Relaxed structures from a DFT study of these cases:
- Ti on Si's site in RhSi (Pnma)
- Ti on Rh's site in RhSi (Pnma)

They can include metastable forms and reference structures, such as a clean host or a free molecule. Learned potentials proposed many of the starting structures, and made any amorphous part.

A periodic cell (Rh96Si95Ti), relaxed in r2SCAN:
192
Lattice="-11.0899 9.2842 0 11.0899 9.2842 0 0 -9.2842 -12.7443" pbc="T T T"
Si 1.753 -6.959 -12.379
Si -3.792 -3.864 -12.375
Si 1.757 -3.866 -12.382
Si -9.322 -0.762 -12.37
Si -3.792 -0.778 -12.375
Si 1.757 -0.776 -12.382
Si 7.261 -0.757 -12.381
Si -3.789 2.316 -12.375
Si 1.753 2.317 -12.379
Si 7.301 2.326 -12.375
Si -3.828 5.399 -12.381
Si 1.768 5.404 -12.37
Rh -5.522 -2.321 -11.454
Rh 5.544 -2.321 -11.451
Rh -5.53 0.773 -11.451
Rh 5.557 0.773 -11.457
Rh -5.533 3.869 -11.457
Rh 0.013 3.857 -11.456
Rh 5.56 3.869 -11.451
Rh 0.013 10.069 -11.456
Rh 0.015 -5.411 -11.449
Rh 0.014 -2.321 -11.448
Rh 0.015 0.769 -11.449
Rh 0.043 6.963 -11.43
Rh -2.759 6.963 -10.869
Rh -2.759 -5.412 -10.841
Rh 2.786 -5.412 -10.847
Rh -2.756 -2.321 -10.841
Rh 2.782 -2.321 -10.848
Rh -8.302 0.781 -10.844
Rh -2.759 0.77 -10.841
Rh 2.786 0.77 -10.847
Rh 8.332 0.757 -10.846
Rh -2.758 3.885 -10.846
Rh 2.788 3.861 -10.844
Rh 2.807 6.963 -10.84
Si -1.019 -3.865 -9.914
Si -6.558 -0.774 -9.92
Si -1.019 -0.777 -9.914
Si 4.52 -0.773 -9.919
Si -6.562 2.321 -9.921
Si -1.019 2.318 -9.921
Si 4.528 2.321 -9.921
Si 10.071 2.324 -9.921
Si -6.57 5.415 -9.919
Si -1.009 5.415 -9.92
Si 4.532 5.416 -9.92
Si -1.009 8.511 -9.92
Si 1.019 -5.411 -9.191
Si -4.525 -2.321 -9.19
Si 1.019 -2.321 -9.189
Si -4.525 0.773 -9.189
Si 1.019 0.769 -9.191
Si 6.564 0.769 -9.194
Si -4.526 3.873 -9.194
Si 1.019 3.863 -9.195
Si 6.565 3.869 -9.189
Si -4.533 6.963 -9.19
Si 1.038 6.963 -9.177
Si 1.019 10.064 -9.195
Rh -2.784 -0.779 -8.258
Rh 2.757 -0.776 -8.263
Rh -8.33 2.326 -8.27
Rh -2.787 2.32 -8.27
Rh 2.76 2.316 -8.27
Rh 8.303 2.322 -8.27
Rh -8.333 5.418 -8.263
Rh -2.787 5.422 -8.274
Rh 2.764 5.408 -8.267
Rh 8.306 5.422 -8.258
Rh -2.787 8.505 -8.274
Rh 2.764 8.519 -8.267
Rh -0.014 -3.867 -7.654
Rh -5.555 -0.771 -7.659
Rh -0.014 -0.775 -7.654
Rh 5.528 -0.775 -7.662
Rh -5.558 2.327 -7.664
Rh -0.014 2.316 -7.663
Rh 5.532 2.315 -7.664
Rh -5.562 5.417 -7.662
Rh -0.011 5.414 -7.663
Rh 5.535 5.413 -7.659
Rh -0.011 8.512 -7.663
Rh -0.014 11.61 -7.663
Si -1.752 -2.321 -6.72
Si -1.758 0.775 -6.737
Si 3.789 0.77 -6.737
Si -7.301 3.872 -6.737
Si -1.754 3.87 -6.741
Si 3.793 3.864 -6.74
Si 9.332 3.867 -6.737
Si -7.308 6.963 -6.725
Si -1.75 6.963 -6.741
Si 3.796 6.963 -6.74
Si -1.754 10.056 -6.741
Si 3.793 10.063 -6.74
Si -3.791 -0.771 -5.997
Si 1.747 -0.778 -5.997
Si -3.794 2.333 -6.012
Si 1.753 2.325 -6.013
Si 7.295 2.31 -6.012
Si -9.343 5.42 -5.997
Si -3.793 5.42 -6.015
Si 1.758 5.417 -6.012
Si 7.299 5.413 -5.997
Si -3.793 8.506 -6.015
Si 1.758 8.509 -6.012
Si 1.753 11.601 -6.013
Rh 0.004 -2.321 -5.063
Rh 0.011 0.791 -5.085
Rh -5.534 3.882 -5.084
Rh 0.012 3.876 -5.086
Rh 5.554 3.857 -5.087
Rh -5.536 6.963 -5.082
Rh 0.014 6.963 -5.087
Rh 5.561 6.963 -5.083
Rh -5.534 10.044 -5.084
Rh 0.012 10.051 -5.086
Rh 5.554 10.069 -5.087
Rh 0.011 13.135 -5.085
Rh -2.766 0.797 -4.484
Rh 2.787 0.778 -4.481
Rh 8.324 3.845 -4.484
Rh -8.303 3.864 -4.481
Rh -2.762 3.88 -4.481
Rh 2.785 3.87 -4.481
Rh -8.317 6.963 -4.459
Rh -2.761 6.963 -4.48
Rh 2.788 6.963 -4.48
Rh -2.762 10.046 -4.481
Rh 2.785 10.057 -4.481
Rh 8.331 6.963 -4.45
Si -1.011 -0.762 -3.551
Si -1.028 2.336 -3.551
Si 4.523 2.312 -3.555
Si -1.02 5.421 -3.552
Si 4.529 5.414 -3.559
Si -1.02 8.505 -3.552
Si 4.529 8.512 -3.559
Si -1.028 11.591 -3.551
Si 4.523 11.614 -3.555
Si -1.011 14.688 -3.551
Si -6.572 5.422 -3.547
Si -6.572 8.505 -3.547
Si 1.032 0.82 -2.85
Si 1.032 13.106 -2.85
Si 6.547 3.83 -2.838
Si -4.529 3.883 -2.826
Si 1.024 3.885 -2.831
Si -10.096 6.963 -2.758
Si -4.526 6.963 -2.824
Si 1.024 6.963 -2.827
Si 6.57 6.963 -2.81
Si -4.529 10.044 -2.826
Si 1.024 10.042 -2.831
Si 6.547 10.096 -2.838
Rh 2.762 2.325 -1.898
Rh -2.79 2.364 -1.892
Rh -2.783 5.424 -1.893
Rh 2.763 5.416 -1.902
Rh -8.327 8.519 -1.89
Rh -2.783 8.502 -1.893
Rh 2.763 8.51 -1.902
Rh 8.287 8.587 -1.921
Rh -2.79 11.563 -1.892
Rh 2.762 11.602 -1.898
Rh -2.803 14.623 -1.921
Rh 2.763 14.692 -1.89
Rh 0.01 -0.648 -1.295
Rh -0.011 2.363 -1.295
Rh -5.555 5.421 -1.289
Rh -0.009 5.423 -1.29
Rh 5.528 5.398 -1.303
Rh -5.555 8.506 -1.289
Rh -0.009 8.504 -1.29
Rh 5.528 8.528 -1.303
Rh -5.56 11.589 -1.288
Rh -0.011 11.564 -1.295
Rh 5.53 11.622 -1.288
Rh 0.01 14.574 -1.295
Si -1.752 3.884 -0.352
Si 3.79 3.867 -0.365
Si -7.301 6.963 -0.362
Si -1.75 6.963 -0.354
Si 3.794 6.963 -0.372
Si -1.752 10.043 -0.352
Si -7.296 10.058 -0.361
Si 3.79 10.059 -0.365
Si 9.336 10.08 -0.358
Si -1.754 13.131 -0.358
Si 3.794 13.152 -0.361
Ti -1.74 16.247 -0.447

A periodic cell (Rh95Si96Ti), relaxed in r2SCAN:
192
Lattice="-11.0899 9.2842 0 11.0899 9.2842 0 0 -9.2842 -12.7443" pbc="T T T"
Si 1.751 -6.961 -12.375
Si -3.791 -3.874 -12.385
Si 1.752 -3.868 -12.373
Si -9.322 -0.768 -12.374
Si -3.791 -0.768 -12.385
Si 1.752 -0.774 -12.373
Si 7.302 -0.771 -12.373
Si -3.795 2.33 -12.394
Si 1.751 2.319 -12.375
Si 7.295 2.312 -12.394
Si -3.788 5.413 -12.373
Si 1.768 5.41 -12.374
Rh -5.531 -2.321 -11.461
Rh 0.014 -2.321 -11.452
Rh 5.559 -2.321 -11.455
Rh -5.535 0.78 -11.456
Rh 0.013 3.866 -11.453
Rh 5.555 3.863 -11.456
Rh 0.018 6.963 -11.458
Rh 0.013 10.06 -11.453
Rh 0.012 -5.416 -11.449
Rh 0.012 0.774 -11.449
Rh 5.555 0.779 -11.442
Rh -5.535 3.863 -11.442
Rh -2.761 -5.438 -10.871
Rh -2.759 -2.321 -10.86
Rh -2.761 0.796 -10.871
Rh 8.331 0.78 -10.853
Rh -2.759 3.862 -10.853
Rh -2.759 6.963 -10.851
Rh 2.788 6.963 -10.85
Rh 2.782 -5.415 -10.84
Rh 2.786 -2.321 -10.84
Rh -8.304 0.778 -10.847
Rh 2.782 0.773 -10.84
Rh 2.785 3.864 -10.847
Si -1.014 -3.871 -9.933
Si -6.564 -0.776 -9.931
Si -1.014 -0.771 -9.933
Si 4.524 -0.773 -9.917
Si -6.566 2.321 -9.918
Si -1.015 2.322 -9.922
Si 4.524 2.322 -9.918
Si 10.075 2.32 -9.922
Si -6.566 5.415 -9.917
Si -1.017 5.415 -9.924
Si 4.526 5.418 -9.931
Si -1.017 8.511 -9.924
Si 1.018 -5.416 -9.184
Si -4.517 -2.321 -9.198
Si 1.02 -2.321 -9.188
Si -4.53 0.782 -9.208
Si 1.018 0.773 -9.184
Si 6.562 0.774 -9.192
Si -4.528 3.869 -9.192
Si 1.022 3.874 -9.196
Si 6.56 3.86 -9.208
Si -4.526 6.963 -9.19
Si 1.021 6.963 -9.197
Si 1.022 10.052 -9.196
Rh 2.756 -0.772 -8.263
Rh -2.79 -0.722 -8.334
Rh -8.327 2.317 -8.265
Rh -2.784 2.33 -8.271
Rh 2.763 2.325 -8.265
Rh 8.306 2.312 -8.271
Rh -8.334 5.414 -8.263
Rh -2.784 5.41 -8.271
Rh 2.76 5.421 -8.272
Rh 8.3 5.364 -8.334
Rh -2.784 8.516 -8.271
Rh 2.76 8.505 -8.272
Rh -5.568 -0.767 -7.669
Rh 5.532 -0.774 -7.661
Rh -5.555 2.317 -7.658
Rh -0.007 2.333 -7.664
Rh 5.534 2.325 -7.658
Rh -5.558 5.417 -7.661
Rh -0.012 5.42 -7.664
Rh 5.522 5.409 -7.669
Rh -0.012 8.506 -7.664
Rh -0.007 11.593 -7.664
Rh -0.017 -3.861 -7.647
Rh -0.017 -0.781 -7.647
Si -1.814 -2.321 -6.789
Si -1.737 0.776 -6.756
Si 9.353 3.866 -6.756
Si 3.791 0.775 -6.736
Si -7.299 3.868 -6.736
Si -1.752 3.871 -6.735
Si 3.795 3.875 -6.735
Si -7.307 6.963 -6.731
Si -1.757 6.963 -6.738
Si 3.806 6.963 -6.729
Si -1.752 10.055 -6.735
Si 3.795 10.051 -6.735
Si -3.786 -0.79 -6.079
Si 7.304 5.432 -6.079
Si 1.746 -0.777 -5.997
Si -3.788 2.312 -6.008
Si 1.763 2.334 -6.01
Si 7.302 2.33 -6.008
Si -9.344 5.419 -5.997
Si -3.794 5.415 -6.006
Si 1.757 5.424 -6.014
Si -3.794 8.511 -6.006
Si 1.757 8.502 -6.014
Si 1.763 11.592 -6.01
Rh 0.029 0.816 -5.095
Rh -5.53 3.862 -5.087
Rh 0.017 3.884 -5.084
Rh 5.57 3.894 -5.08
Rh -5.539 6.963 -5.082
Rh 0.009 6.963 -5.083
Rh 0.017 10.043 -5.084
Rh 5.57 10.033 -5.08
Rh -5.53 10.064 -5.087
Rh 0.029 13.111 -5.095
Rh -0.074 -2.321 -5.006
Rh 5.594 6.963 -5.038
Rh -2.739 0.741 -4.493
Rh 2.791 0.784 -4.475
Rh -8.299 3.858 -4.475
Rh -2.759 3.856 -4.479
Rh 2.79 3.881 -4.475
Rh 8.351 3.902 -4.493
Rh -8.319 6.963 -4.475
Rh -2.766 6.963 -4.477
Rh 2.782 6.963 -4.474
Rh 2.79 10.045 -4.475
Rh -2.759 10.07 -4.479
Ti 8.371 6.963 -4.382
Si -1.014 2.343 -3.552
Si 4.534 2.329 -3.558
Si -6.563 5.413 -3.555
Si -6.563 8.514 -3.555
Si -1.014 11.583 -3.552
Si 4.534 11.597 -3.558
Si -0.924 -0.659 -3.502
Si -1.021 5.422 -3.549
Si 4.515 5.411 -3.542
Si -1.021 8.504 -3.549
Si 4.515 8.515 -3.542
Si -0.924 14.585 -3.502
Si 1.049 0.805 -2.807
Si -4.523 3.865 -2.828
Si 1.021 3.881 -2.823
Si 6.578 3.877 -2.83
Si -10.069 6.963 -2.802
Si -4.53 6.963 -2.821
Si 1.021 6.963 -2.82
Si 1.021 10.045 -2.823
Si 6.578 10.049 -2.83
Si -4.523 10.061 -2.828
Si 1.049 13.121 -2.807
Si 6.445 6.963 -2.711
Rh -2.78 2.311 -1.907
Rh 2.767 2.336 -1.896
Rh -2.784 5.415 -1.901
Rh 2.76 5.416 -1.888
Rh -8.325 8.514 -1.895
Rh -2.784 8.511 -1.901
Rh 2.76 8.511 -1.888
Rh 8.307 8.453 -1.941
Rh -2.78 11.615 -1.907
Rh 2.767 11.59 -1.896
Rh 2.764 14.696 -1.895
Rh -2.783 14.758 -1.941
Rh -0.004 -0.754 -1.27
Rh -0.009 2.341 -1.288
Rh -5.555 5.405 -1.293
Rh -0.012 5.42 -1.287
Rh 5.527 5.357 -1.254
Rh -5.555 8.521 -1.293
Rh -0.012 8.506 -1.287
Rh 5.527 8.57 -1.254
Rh -5.554 11.605 -1.298
Rh -0.009 11.585 -1.288
Rh 5.536 11.605 -1.298
Rh -0.004 14.681 -1.27
Si -1.754 3.87 -0.37
Si -7.293 6.963 -0.369
Si -1.757 6.963 -0.368
Si 3.791 6.963 -0.358
Si -7.297 10.064 -0.367
Si -1.754 10.056 -0.37
Si 9.338 10.055 -0.372
Si 3.793 13.147 -0.367
Si -1.752 13.155 -0.372
Si -1.737 16.247 -0.353
Si 3.781 3.861 -0.346
Si 3.781 10.065 -0.346
